Relaxed structures from a DFT study of Cl substituting for Si at the Σ11 (113)[1-10] symmetric tilt grain boundary in fluorite CoSi2

They can include metastable forms and reference structures, such as a clean host or a free molecule. Learned potentials proposed many of the starting structures, and made any amorphous part.

A periodic cell (ClCo60Si119), relaxed in r2SCAN with the first 26 atoms held:
180
Lattice="9.3966 6.233 0 -5.638 6.233 0 0 0 24.167" pbc="T T T"
Si -1.751 3.025 0.036
Si 1.753 2.995 0.038
Si 3.632 9.229 0.038
Si 0.128 9.258 0.036
Si -3.774 4.719 1.103
Si 3.744 4.719 1.103
Si 0.012 4.784 1.135
Si 1.891 11.017 1.135
Si -1.89 6.442 1.382
Si 5.627 6.442 1.382
Si 0.009 0.153 1.489
Si 1.889 6.386 1.489
Si 1.903 6.186 22.574
Si 3.783 12.419 22.574
Si -1.891 6.326 22.694
Si 5.626 6.326 22.694
Co -0.003 2.228 22.853
Co 1.876 8.461 22.853
Si -3.765 4.527 23.04
Si 3.752 4.527 23.04
Si -0.001 4.692 23.037
Si 1.878 10.925 23.037
Co -3.831 6.83 24.094
Co 3.687 6.83 24.094
Co 0.06 6.886 24.142
Co 7.578 6.886 24.142
Co -1.873 4.111 2.032
Co 5.643 4.111 2.033
Co 1.869 4.048 2.054
Co 3.75 10.281 2.055
Si 1.881 1.768 2.287
Si -0.002 8.034 2.283
Si 3.763 8.002 2.287
Si 7.517 8.035 2.293
Si -0.013 3.491 3.29
Si 3.765 3.497 3.276
Si 1.868 9.73 3.288
Si 5.647 9.729 3.28
Co -1.88 7.446 3.447
Co 0.002 1.217 3.49
Co 5.639 7.449 3.459
Co 1.88 7.451 3.476
Si 1.875 5.199 4.045
Si 5.636 5.21 4.049
Si 3.761 11.43 4.049
Si -1.878 5.203 4.055
Si -3.748 6.891 4.742
Si -0.007 6.889 4.721
Si 3.758 6.895 4.736
Si 7.512 6.902 4.747
Co -3.754 4.635 5.255
Co -0.001 4.635 5.258
Co 3.749 4.643 5.253
Co 1.881 10.878 5.256
Si -1.878 8.564 5.537
Si 1.878 8.57 5.545
Si 0.009 2.332 5.566
Si 5.63 8.562 5.56
Si -1.879 4.071 6.449
Si 1.875 4.076 6.448
Si 5.633 4.082 6.408
Si 3.761 10.299 6.434
Co -0.004 7.994 6.717
Co 1.907 1.766 6.759
Co 3.733 7.993 6.76
Co 7.516 8.006 6.769
Si 0.001 5.747 7.243
Si 7.531 5.753 7.243
Si -3.754 5.747 7.25
Si 3.732 5.751 7.254
Si 0.014 1.208 7.949
Si -1.855 7.442 8.005
Si 5.627 7.437 7.955
Si 1.845 7.452 8
Co -1.871 5.198 8.51
Co 1.848 5.212 8.526
Co 5.629 5.196 8.497
Co 3.775 11.425 8.497
Si -0.013 9.151 8.608
Si -1.882 2.903 8.747
Si 1.919 2.885 8.701
Si 3.738 9.106 8.701
Si 1.842 10.923 9.639
Si -3.651 4.62 9.709
Si -0.082 4.632 9.702
Si 3.783 4.701 9.679
Co 0.056 2.336 9.996
Co 5.6 8.506 10.021
Co -1.87 8.596 10.055
Co 1.859 8.639 10.05
Si -0.006 0.086 10.469
Si -1.818 6.164 10.64
Si 5.656 6.154 10.616
Si 1.74 6.334 10.553
Co 1.86 4.047 10.78
Co 3.792 10.292 10.761
Si 1.915 1.539 10.947
Si 3.722 7.773 10.938
Si 7.535 7.962 10.955
Cl -0.009 8.88 11.219
Co 7.646 5.687 12.001
Si 0.11 3.198 12.136
Co 0.069 5.55 12.087
Co -3.815 5.575 12.065
Co 3.663 5.612 12.055
Si 5.503 9.436 12.124
Si 3.294 3.28 12.252
Si 2.361 9.55 12.252
Si 0.014 7.638 13.093
Si 1.856 1.392 13.23
Si 3.763 7.637 13.224
Si 7.544 7.746 13.19
Si -1.874 5.983 13.44
Si 5.667 6.006 13.439
Si 1.878 6.064 13.568
Si 3.747 12.306 13.593
Co -1.871 8.334 14.07
Co 5.635 8.335 14.115
Co 1.876 8.409 14.093
Co 0.019 2.16 14.16
Si -3.76 4.415 14.38
Si 0.002 4.447 14.372
Si 3.777 4.43 14.409
Si 1.867 10.691 14.421
Si -0.009 8.953 15.313
Si -1.884 2.734 15.361
Si 1.899 2.73 15.376
Si 3.771 8.957 15.376
Co -1.884 5.015 15.535
Co 5.636 5.017 15.538
Co 1.891 5.01 15.572
Co 3.759 11.235 15.578
Si -1.877 7.263 16.12
Si 1.879 7.271 16.113
Si 5.64 7.261 16.145
Si 0.003 1.027 16.15
Si -3.749 5.569 16.83
Si -0.005 5.583 16.794
Si 3.767 5.575 16.838
Si 7.512 5.586 16.82
Co 1.89 1.593 17.345
Co 0.001 7.838 17.318
Co 3.756 7.827 17.344
Co 7.516 7.836 17.342
Si -1.884 3.909 17.634
Si 1.887 3.899 17.642
Si 5.634 3.904 17.625
Si 3.764 10.131 17.647
Si 0.004 2.181 18.513
Si -1.87 8.405 18.522
Si 1.875 8.411 18.51
Si 5.638 8.405 18.527
Co 0.002 4.494 18.805
Co 1.878 10.72 18.813
Co -3.757 4.471 18.853
Co 3.764 4.468 18.851
Si -3.763 6.729 19.339
Si 0.009 6.738 19.325
Si 3.751 6.728 19.338
Si 7.525 6.732 19.338
Si -1.871 5.047 20.037
Si 1.876 5.047 20.033
Si 5.645 5.045 20.04
Si 3.754 11.279 20.037
Co 0.002 1.065 20.591
Co -1.874 7.284 20.589
Co 1.878 7.297 20.591
Co 5.64 7.284 20.591
Si 3.766 3.341 20.826
Si -0.006 3.382 20.759
Si 1.871 9.612 20.762
Si 5.644 9.574 20.828
Si 1.953 1.622 21.764
Si -0.078 7.875 21.782
Si 3.829 7.855 21.764
Si 7.438 7.876 21.783
Co 1.85 3.907 22.08
Co -1.854 3.959 22.095
Co 5.662 3.958 22.098
Co 3.729 10.14 22.082

A periodic cell (ClCo60Si119), relaxed in r2SCAN with the first 26 atoms held:
180
Lattice="9.3966 6.233 0 -5.638 6.233 0 0 0 24.167" pbc="T T T"
Si -1.751 3.025 0.036
Si 1.753 2.995 0.038
Si 3.632 9.229 0.038
Si 0.128 9.258 0.036
Si -3.774 4.719 1.103
Si 3.744 4.719 1.103
Si 0.012 4.784 1.135
Si 1.891 11.017 1.135
Si -1.89 6.442 1.382
Si 5.627 6.442 1.382
Si 0.009 0.153 1.489
Si 1.889 6.386 1.489
Si 1.903 6.186 22.574
Si 3.783 12.419 22.574
Si -1.891 6.326 22.694
Si 5.626 6.326 22.694
Co -0.003 2.228 22.853
Co 1.876 8.461 22.853
Si -3.765 4.527 23.04
Si 3.752 4.527 23.04
Si -0.001 4.692 23.037
Si 1.878 10.925 23.037
Co -3.831 6.83 24.094
Co 3.687 6.83 24.094
Co 0.06 6.886 24.142
Co 7.578 6.886 24.142
Co -1.872 4.11 2.029
Co 5.644 4.109 2.028
Co 1.869 4.046 2.05
Co 3.75 10.278 2.05
Si 1.884 1.768 2.285
Si -0.001 8.032 2.282
Si 3.761 8 2.285
Si 7.517 8.033 2.283
Si -0.012 3.493 3.285
Si 3.767 3.487 3.265
Si 1.868 9.721 3.278
Si 5.649 9.725 3.269
Co -1.874 7.444 3.449
Co 5.642 7.446 3.446
Co -0.001 1.217 3.478
Co 1.876 7.448 3.478
Si -1.875 5.203 4.047
Si 1.874 5.196 4.039
Si 5.64 5.204 4.044
Si 3.764 11.431 4.037
Si -3.752 6.886 4.719
Si -0.005 6.895 4.74
Si 3.765 6.883 4.716
Si 7.512 6.897 4.737
Co -3.753 4.635 5.24
Co 3.754 4.629 5.231
Co 1.885 10.872 5.237
Co -0.002 4.641 5.252
Si 0.001 2.335 5.544
Si -1.871 8.558 5.54
Si 1.874 8.567 5.545
Si 5.643 8.561 5.535
Si 5.637 4.049 6.396
Si -1.88 4.075 6.434
Si 1.879 4.061 6.418
Si 3.762 10.292 6.409
Co 1.884 1.755 6.721
Co 3.755 7.986 6.717
Co 0.002 7.998 6.762
Co 7.519 8.011 6.752
Si -3.755 5.746 7.231
Si 0.009 5.746 7.242
Si 3.734 5.743 7.22
Si 7.538 5.752 7.218
Si 0.003 1.203 7.939
Si 5.634 7.443 7.931
Si -1.881 7.441 7.955
Si 1.887 7.433 7.956
Co 5.635 5.188 8.405
Co -1.874 5.209 8.495
Co 1.874 5.18 8.496
Co 3.77 11.417 8.476
Si -1.876 2.917 8.724
Si 1.896 2.868 8.665
Si -0.003 9.147 8.736
Si 3.757 9.105 8.66
Si 1.815 10.864 9.621
Si -3.678 4.645 9.681
Si -0.075 4.639 9.675
Si 3.838 4.614 9.655
Co 0.029 2.351 9.975
Co -1.897 8.53 10.019
Co 1.909 8.586 9.999
Co 5.614 8.578 9.981
Si -0.018 0.083 10.435
Si 5.675 6.274 10.367
Si 1.85 6.304 10.476
Si -1.86 6.17 10.604
Co 1.858 3.996 10.748
Co 3.778 10.251 10.747
Si 1.872 1.56 10.946
Si 3.778 7.796 10.953
Si 0.015 7.978 10.976
Si 7.516 7.991 10.953
Co 7.646 5.746 11.786
Co 3.607 5.63 11.858
Co -3.827 5.61 12.033
Co 0.054 5.615 12.017
Si 0.064 3.232 12.12
Si 3.513 3.182 12.138
Si 5.528 9.46 12.119
Si 2.182 9.402 12.157
Cl 5.679 5.215 13.037
Si 1.842 1.429 13.223
Si 0.025 7.721 13.197
Si 7.491 7.763 13.21
Si 3.813 7.638 13.256
Si -1.867 6.022 13.445
Si 3.673 12.31 13.533
Si 1.92 6.05 13.554
Co 0.001 2.184 14.144
Co -1.901 8.33 14.127
Co 1.911 8.376 14.16
Co 5.64 8.501 14.16
Si -3.758 4.515 14.343
Si -0.01 4.47 14.365
Si 3.65 4.296 14.582
Si 1.97 10.537 14.623
Si 1.849 2.72 15.399
Si -1.875 2.767 15.375
Si -0.008 8.933 15.367
Si 3.794 8.971 15.409
Co -1.884 5.049 15.542
Co 5.623 5.003 15.508
Co 1.838 5.018 15.608
Co 3.791 11.285 15.592
Si 5.643 7.288 16.107
Si -0.001 1.055 16.153
Si -1.89 7.277 16.165
Si 1.878 7.262 16.161
Si -0.025 5.604 16.834
Si 3.763 5.602 16.846
Si 7.501 5.623 16.827
Si -3.742 5.592 16.853
Co -0.004 7.861 17.35
Co 7.515 7.853 17.349
Co 1.878 1.609 17.372
Co 3.762 7.84 17.366
Si -1.886 3.924 17.645
Si 5.629 3.931 17.624
Si 1.873 3.909 17.669
Si 3.77 10.149 17.663
Si -0.005 2.191 18.53
Si -1.878 8.416 18.543
Si 1.879 8.421 18.526
Si 5.642 8.416 18.534
Co -0.007 4.501 18.828
Co 3.764 4.483 18.846
Co 1.871 10.736 18.802
Co -3.756 4.48 18.865
Si 0.006 6.745 19.342
Si 7.522 6.744 19.346
Si -3.769 6.735 19.356
Si 3.751 6.737 19.354
Si 1.875 5.057 20.04
Si 5.644 5.053 20.043
Si 3.748 11.284 20.039
Si -1.875 5.056 20.052
Co -0.004 1.066 20.599
Co -1.878 7.291 20.6
Co 1.879 7.304 20.599
Co 5.641 7.288 20.597
Si -0.009 3.383 20.77
Si 3.764 3.35 20.828
Si 1.869 9.621 20.76
Si 5.644 9.576 20.833
Si 1.95 1.624 21.771
Si -0.079 7.88 21.787
Si 3.831 7.858 21.77
Si 7.436 7.877 21.792
Co 1.851 3.909 22.081
Co -1.855 3.958 22.101
Co 5.663 3.961 22.097
Co 3.728 10.142 22.082

A periodic cell (ClCo60Si119), relaxed in r2SCAN with the first 26 atoms held:
180
Lattice="9.3966 6.233 0 -5.638 6.233 0 0 0 24.167" pbc="T T T"
Si -1.751 3.025 0.036
Si 1.753 2.995 0.038
Si 3.632 9.229 0.038
Si 0.128 9.258 0.036
Si -3.774 4.719 1.103
Si 3.744 4.719 1.103
Si 0.012 4.784 1.135
Si 1.891 11.017 1.135
Si -1.89 6.442 1.382
Si 5.627 6.442 1.382
Si 0.009 0.153 1.489
Si 1.889 6.386 1.489
Si 1.903 6.186 22.574
Si 3.783 12.419 22.574
Si -1.891 6.326 22.694
Si 5.626 6.326 22.694
Co -0.003 2.228 22.853
Co 1.876 8.461 22.853
Si -3.765 4.527 23.04
Si 3.752 4.527 23.04
Si -0.001 4.692 23.037
Si 1.878 10.925 23.037
Co -3.831 6.83 24.094
Co 3.687 6.83 24.094
Co 0.06 6.886 24.142
Co 7.578 6.886 24.142
Co -1.872 4.109 2.032
Co 5.644 4.11 2.03
Co 1.87 4.045 2.056
Co 3.748 10.277 2.053
Si 1.885 1.765 2.29
Si 0 8.032 2.287
Si 3.76 7.999 2.289
Si 7.515 8.031 2.286
Si -0.012 3.491 3.291
Si 3.77 3.489 3.277
Si 1.865 9.72 3.289
Si 5.646 9.719 3.271
Co -0.002 1.213 3.482
Co -1.871 7.442 3.456
Co 1.876 7.444 3.485
Co 5.64 7.439 3.452
Si 3.755 11.423 4.046
Si -1.876 5.199 4.055
Si 1.88 5.191 4.052
Si 5.638 5.195 4.056
Si -3.751 6.878 4.723
Si 3.763 6.876 4.725
Si 7.51 6.886 4.74
Si -0.005 6.894 4.756
Co -3.759 4.624 5.243
Co 0 4.636 5.264
Co 3.763 4.625 5.255
Co 1.873 10.863 5.257
Si 5.636 8.551 5.546
Si -0.002 2.327 5.553
Si -1.866 8.553 5.552
Si 1.871 8.558 5.56
Si -1.883 4.055 6.431
Si 1.881 4.055 6.429
Si 3.757 10.277 6.417
Si 5.637 4.055 6.452
Co 1.888 1.745 6.725
Co 3.753 7.97 6.732
Co 0.002 8 6.784
Co 7.512 7.991 6.756
Si -3.768 5.733 7.233
Si 7.518 5.732 7.245
Si 0.012 5.74 7.257
Si 3.753 5.728 7.255
Si 0.002 1.177 7.928
Si -1.881 7.427 7.974
Si 1.88 7.423 7.981
Si 5.632 7.411 7.952
Co -1.886 5.185 8.488
Co 1.885 5.171 8.503
Co 5.638 5.172 8.512
Co 3.75 11.393 8.478
Si 1.903 2.843 8.669
Si -1.883 2.887 8.73
Si 3.754 9.073 8.675
Si -0.003 9.11 8.794
Si -3.669 4.581 9.65
Si -0.093 4.601 9.657
Si 3.851 4.574 9.712
Si 1.805 10.828 9.685
Co 0.034 2.305 9.967
Co 5.619 8.495 10.006
Co -1.884 8.485 10.073
Co 1.89 8.549 10.07
Si -0.028 0.059 10.451
Si 1.869 6.263 10.529
Si -1.89 6.096 10.641
Si 5.667 6.136 10.619
Co 1.846 3.999 10.709
Co 3.813 10.269 10.714
Si 1.871 1.511 10.938
Si 3.772 7.756 10.943
Si -0.005 7.755 10.982
Si 7.534 7.944 10.951
Co 0.04 5.534 11.917
Co 3.691 5.601 12.032
Co 7.64 5.681 12.006
Si 0.11 3.201 12.1
Si 3.367 3.287 12.116
Co -3.831 5.581 12.05
Si 5.5 9.443 12.11
Si 2.294 9.558 12.124
Cl 0.004 8.603 13.023
Si 1.892 1.434 13.216
Si 3.73 7.667 13.218
Si 7.547 7.77 13.187
Si -1.843 6.015 13.422
Si 5.661 6.028 13.438
Si 1.813 6.1 13.526
Si 3.767 12.339 13.588
Co 0.036 2.189 14.141
Co -1.867 8.423 14.085
Co 5.622 8.351 14.107
Co 1.869 8.474 14.104
Si -3.741 4.447 14.349
Si -0.003 4.484 14.322
Si 3.719 4.527 14.35
Si 1.906 10.767 14.377
Si -1.882 2.752 15.349
Si 1.913 2.764 15.361
Si 3.757 8.989 15.36
Co -1.871 5.036 15.518
Co 5.632 5.034 15.527
Si -0.011 9.011 15.51
Co 1.862 5.043 15.556
Co 3.778 11.263 15.571
Si 0.012 1.053 16.137
Si -1.859 7.279 16.102
Si 1.857 7.292 16.101
Si 5.635 7.279 16.14
Si -3.74 5.585 16.821
Si -0.008 5.59 16.804
Si 3.755 5.589 16.823
Si 7.519 5.599 16.808
Co 1.905 1.613 17.324
Co 3.743 7.842 17.322
Co 7.519 7.848 17.33
Co -0.002 7.834 17.376
Si -1.881 3.923 17.62
Si 1.882 3.921 17.628
Si 3.767 10.147 17.636
Si 5.633 3.94 17.674
Si 0.012 2.187 18.505
Si -1.88 8.416 18.538
Si 1.884 8.422 18.523
Si 5.634 8.415 18.517
Co -3.752 4.481 18.845
Co -0.001 4.495 18.811
Co 1.885 10.736 18.814
Co 3.755 4.485 18.851
Si -3.761 6.741 19.325
Si 3.748 6.744 19.33
Si 7.527 6.747 19.331
Si 0.007 6.734 19.358
Si -1.872 5.052 20.04
Si 1.874 5.054 20.038
Si 5.644 5.059 20.049
Si 3.76 11.288 20.036
Co 0.006 1.07 20.586
Co -1.881 7.288 20.596
Co 1.882 7.302 20.596
Co 5.639 7.293 20.586
Si 3.762 3.348 20.826
Si -0.007 3.383 20.759
Si 1.874 9.62 20.762
Si 5.644 9.581 20.822
Si 1.951 1.624 21.768
Si -0.08 7.878 21.785
Si 3.831 7.858 21.765
Si 7.44 7.878 21.777
Co 1.849 3.909 22.082
Co -1.854 3.959 22.095
Co 5.662 3.959 22.095
Co 3.73 10.143 22.08

A periodic cell (ClCo60Si119), relaxed in r2SCAN with the first 26 atoms held:
180
Lattice="9.3966 6.233 0 -5.638 6.233 0 0 0 24.167" pbc="T T T"
Si -1.751 3.025 0.036
Si 1.753 2.995 0.038
Si 3.632 9.229 0.038
Si 0.128 9.258 0.036
Si -3.774 4.719 1.103
Si 3.744 4.719 1.103
Si 0.012 4.784 1.135
Si 1.891 11.017 1.135
Si -1.89 6.442 1.382
Si 5.627 6.442 1.382
Si 0.009 0.153 1.489
Si 1.889 6.386 1.489
Si 1.903 6.186 22.574
Si 3.783 12.419 22.574
Si -1.891 6.326 22.694
Si 5.626 6.326 22.694
Co -0.003 2.228 22.853
Co 1.876 8.461 22.853
Si -3.765 4.527 23.04
Si 3.752 4.527 23.04
Si -0.001 4.692 23.037
Si 1.878 10.925 23.037
Co -3.831 6.83 24.094
Co 3.687 6.83 24.094
Co 0.06 6.886 24.142
Co 7.578 6.886 24.142
Co -1.871 4.115 2.035
Co 5.644 4.111 2.029
Co 1.87 4.049 2.055
Co 3.751 10.283 2.055
Si 1.887 1.769 2.284
Si -0.003 8.035 2.281
Si 3.764 8.003 2.281
Si 7.524 8.038 2.285
Si -0.01 3.505 3.298
Si 3.769 3.497 3.274
Si 1.869 9.732 3.283
Si 5.65 9.738 3.28
Co 5.646 7.452 3.443
Co 0.01 1.225 3.482
Co -1.875 7.449 3.455
Co 1.878 7.454 3.471
Si 1.874 5.202 4.047
Si 5.643 5.213 4.044
Si 3.769 11.437 4.046
Si -1.874 5.21 4.057
Si -3.747 6.9 4.734
Si -0.002 6.906 4.737
Si 3.765 6.891 4.707
Si 7.52 6.906 4.731
Co 3.76 4.643 5.242
Co 1.883 10.886 5.247
Co -3.747 4.65 5.264
Co -0.005 4.653 5.276
Si 1.88 8.58 5.533
Si 5.66 8.571 5.53
Si 0.014 2.343 5.558
Si -1.872 8.572 5.551
Si 1.883 4.079 6.437
Si 5.641 4.091 6.424
Si 3.761 10.314 6.423
Si -1.876 4.081 6.461
Co 0.012 8.027 6.742
Co 3.769 8.011 6.693
Co 7.533 8.008 6.745
Co 1.893 1.762 6.753
Si 3.759 5.77 7.222
Si 7.541 5.758 7.236
Si -3.751 5.757 7.263
Si -0.023 5.778 7.26
Si 5.636 7.44 7.904
Si 1.89 7.477 7.92
Si 0.021 1.202 7.974
Si -1.843 7.47 7.967
Co 5.654 5.227 8.478
Co 1.878 5.259 8.48
Co 3.757 11.411 8.51
Co -1.892 5.161 8.563
Si -1.878 2.851 8.727
Si 1.846 2.948 8.689
Si 3.75 9.085 8.662
Si 0.01 9.182 8.708
Si -3.737 4.429 9.538
Si -0.011 4.628 9.607
Si 3.821 4.738 9.665
Si 1.811 10.886 9.691
Co 3.773 2.536 9.942
Co -0.022 2.363 9.981
Co 5.587 8.44 9.977
Co 1.916 8.603 9.98
Si 1.799 6.343 10.485
Si 9.315 6.311 10.507
Si 5.64 6.148 10.62
Co 1.879 4.102 10.768
Cl -3.026 7.175 10.765
Co 3.788 10.274 10.793
Si 3.738 7.794 10.946
Si -0.009 8.029 10.919
Si 7.507 7.953 10.961
Si -1.917 5.298 11.069
Co 7.527 5.611 12.017
Si 0.221 3.231 12.082
Si 3.575 3.351 12.114
Co 0.072 5.632 12.067
Co 3.665 5.666 12.061
Si 5.52 9.321 12.13
Si 1.939 9.483 12.112
Co -3.861 5.332 12.403
Si 1.858 1.406 13.129
Si -0.011 7.749 13.154
Si 3.732 7.703 13.226
Si 7.514 7.715 13.191
Si 5.621 6.004 13.459
Si -1.887 6.037 13.594
Si 1.857 6.101 13.6
Si 3.709 12.298 13.6
Co -1.931 8.376 14.043
Co 0.027 2.167 14.079
Co 1.864 8.422 14.138
Co 5.627 8.287 14.157
Si 0.003 4.445 14.365
Si 3.74 4.449 14.371
Si 1.85 10.693 14.389
Si -3.771 4.353 14.475
Si -0.044 8.972 15.342
Si -1.875 2.721 15.358
Si 1.876 2.723 15.354
Si 3.754 8.963 15.386
Co 5.605 5.014 15.543
Co -1.867 4.991 15.583
Co 1.873 5.014 15.579
Co 3.732 11.239 15.603
Si 0.007 1.033 16.108
Si -1.897 7.261 16.099
Si 1.865 7.269 16.132
Si 5.626 7.248 16.176
Si -3.759 5.566 16.834
Si -0.003 5.582 16.823
Si 3.748 5.57 16.843
Si 7.487 5.577 16.816
Co 1.879 1.593 17.336
Co -0.022 7.838 17.318
Co 7.523 7.826 17.334
Co 3.746 7.824 17.356
Si 1.878 3.894 17.641
Si 5.619 3.906 17.635
Si -1.884 3.894 17.656
Si 3.751 10.126 17.662
Si 0.003 2.173 18.514
Si -1.887 8.403 18.524
Si 1.86 8.41 18.514
Si 5.639 8.401 18.529
Co 0.001 4.482 18.821
Co 1.865 10.719 18.818
Co -3.764 4.467 18.855
Co 3.753 4.467 18.857
Si -3.768 6.726 19.334
Si 0 6.731 19.323
Si 3.743 6.726 19.346
Si 7.523 6.731 19.337
Si -1.875 5.044 20.038
Si 1.872 5.044 20.04
Si 5.635 5.045 20.044
Si 3.747 11.277 20.037
Co -0.001 1.061 20.593
Co -1.878 7.282 20.589
Co 1.869 7.296 20.592
Co 5.638 7.283 20.592
Si 3.761 3.338 20.829
Si -0.005 3.375 20.765
Si 1.867 9.61 20.764
Si 5.642 9.572 20.83
Si 1.95 1.62 21.762
Si -0.082 7.875 21.784
Si 3.827 7.854 21.764
Si 7.438 7.875 21.782
Co 1.85 3.906 22.086
Co -1.855 3.958 22.097
Co 5.661 3.956 22.099
Co 3.729 10.139 22.082

A periodic cell (ClCo60Si119), relaxed in r2SCAN with the first 26 atoms held:
180
Lattice="9.3966 6.233 0 -5.638 6.233 0 0 0 24.167" pbc="T T T"
Si -1.751 3.025 0.036
Si 1.753 2.995 0.038
Si 3.632 9.229 0.038
Si 0.128 9.258 0.036
Si -3.774 4.719 1.103
Si 3.744 4.719 1.103
Si 0.012 4.784 1.135
Si 1.891 11.017 1.135
Si -1.89 6.442 1.382
Si 5.627 6.442 1.382
Si 0.009 0.153 1.489
Si 1.889 6.386 1.489
Si 1.903 6.186 22.574
Si 3.783 12.419 22.574
Si -1.891 6.326 22.694
Si 5.626 6.326 22.694
Co -0.003 2.228 22.853
Co 1.876 8.461 22.853
Si -3.765 4.527 23.04
Si 3.752 4.527 23.04
Si -0.001 4.692 23.037
Si 1.878 10.925 23.037
Co -3.831 6.83 24.094
Co 3.687 6.83 24.094
Co 0.06 6.886 24.142
Co 7.578 6.886 24.142
Co -1.874 4.11 2.026
Co 5.644 4.112 2.028
Co 1.87 4.048 2.052
Co 3.748 10.28 2.052
Si 1.879 1.769 2.282
Si -0.001 8.035 2.28
Si 3.762 8.002 2.282
Si 7.514 8.033 2.276
Si -0.014 3.491 3.277
Si 3.769 3.496 3.269
Si 1.865 9.731 3.287
Si 5.648 9.724 3.266
Co -1.877 7.448 3.442
Co 5.643 7.446 3.447
Co -0.008 1.216 3.474
Co 1.879 7.453 3.474
Si -1.881 5.209 4.038
Si 1.877 5.202 4.039
Si 5.637 5.206 4.043
Si 3.752 11.431 4.041
Si -3.757 6.886 4.702
Si -0.005 6.903 4.732
Si 3.765 6.886 4.705
Si 7.508 6.903 4.734
Co -3.756 4.637 5.231
Co -0.01 4.645 5.236
Co 3.762 4.636 5.247
Co 1.867 10.88 5.26
Si -0.012 2.34 5.537
Si -1.878 8.562 5.53
Si 1.874 8.57 5.541
Si 5.643 8.565 5.54
Si -1.884 4.078 6.428
Si 1.865 4.053 6.391
Si 5.632 4.079 6.435
Si 3.765 10.296 6.4
Co 1.872 1.755 6.697
Co -0.004 8.017 6.749
Co 3.76 7.989 6.706
Co 7.512 8.02 6.755
Si -3.751 5.752 7.218
Si -0.013 5.756 7.215
Si 3.752 5.77 7.211
Si 7.514 5.787 7.211
Si -0.003 1.207 7.93
Si -1.897 7.432 7.924
Si 1.884 7.41 7.925
Si 5.639 7.443 7.986
Co -1.875 5.218 8.493
Co 1.832 5.16 8.45
Co 5.629 5.164 8.518
Co 3.788 11.435 8.458
Si 3.798 9.093 8.648
Si 1.84 2.832 8.659
Si -1.879 2.937 8.724
Si -0.001 9.07 8.734
Si 3.707 4.403 9.346
Si 1.92 10.656 9.329
Si -0.067 4.628 9.68
Si -3.697 4.683 9.699
Co 0.026 2.345 9.989
Co -1.918 8.481 9.996
Co 1.937 8.526 9.974
Co 5.615 8.678 9.967
Si 1.916 6.278 10.502
Si 9.27 6.311 10.51
Si -1.862 6.151 10.621
Co 1.932 4.053 10.774
Co 3.696 10.319 10.767
Si 1.854 1.531 10.937
Si 3.84 7.758 10.906
Si 7.477 7.997 10.934
Cl 5.67 5.316 11.002
Si 0.021 7.94 10.956
Co 0.065 5.639 12.008
Si 0.086 3.257 12.108
Co -3.84 5.618 12.06
Si 5.475 9.474 12.112
Si 3.532 3.164 12.158
Si 2.135 9.408 12.154
Co 3.66 5.596 12.283
Co 7.633 5.648 12.287
Si 1.864 1.468 13.217
Si 3.768 7.712 13.216
Si 0.023 7.762 13.188
Si 7.516 7.797 13.185
Si -1.869 6.03 13.453
Si 1.862 6.095 13.614
Si 3.756 12.351 13.638
Si 5.659 6.128 13.718
Co 0.012 2.214 14.143
Co -1.881 8.342 14.133
Co 5.629 8.44 14.141
Co 1.893 8.41 14.163
Si 3.776 4.428 14.421
Si -3.763 4.491 14.378
Si 0.006 4.49 14.375
Si 1.876 10.698 14.422
Si -1.879 2.769 15.37
Si 1.896 2.753 15.386
Si -0.006 8.985 15.378
Si 3.763 8.997 15.396
Co -1.876 5.048 15.538
Co 1.884 5.022 15.598
Co 3.768 11.273 15.611
Co 5.635 5.017 15.65
Si -0.001 1.062 16.139
Si -1.877 7.281 16.162
Si 1.888 7.276 16.154
Si 5.637 7.285 16.151
Si -3.742 5.588 16.846
Si -0.005 5.592 16.82
Si 7.525 5.604 16.845
Si 3.755 5.583 16.87
Co 7.518 7.859 17.341
Co 1.882 1.609 17.357
Co 0.004 7.838 17.354
Co 3.763 7.842 17.361
Si -1.884 3.93 17.638
Si 1.885 3.909 17.662
Si 5.634 3.9 17.685
Si 3.768 10.146 17.664
Si 0.001 2.19 18.525
Si -1.875 8.413 18.539
Si 1.882 8.42 18.529
Si 5.644 8.417 18.539
Co -0.003 4.497 18.821
Co 1.888 10.728 18.837
Co -3.75 4.482 18.865
Co 3.754 4.474 18.879
Si -3.765 6.737 19.346
Si 0.009 6.738 19.347
Si 3.754 6.733 19.348
Si 7.525 6.743 19.336
Si 1.87 5.05 20.048
Si 3.761 11.286 20.048
Si -1.87 5.051 20.05
Si 5.646 5.052 20.052
Co 0 1.068 20.595
Co -1.876 7.287 20.598
Co 1.881 7.299 20.598
Co 5.643 7.289 20.598
Si 3.763 3.339 20.841
Si -0.008 3.384 20.767
Si 1.874 9.613 20.774
Si 5.646 9.577 20.833
Si 1.951 1.622 21.77
Si -0.079 7.876 21.79
Si 3.832 7.856 21.771
Si 7.439 7.878 21.787
Co 1.849 3.906 22.088
Co -1.854 3.958 22.1
Co 5.662 3.958 22.102
Co 3.731 10.14 22.087
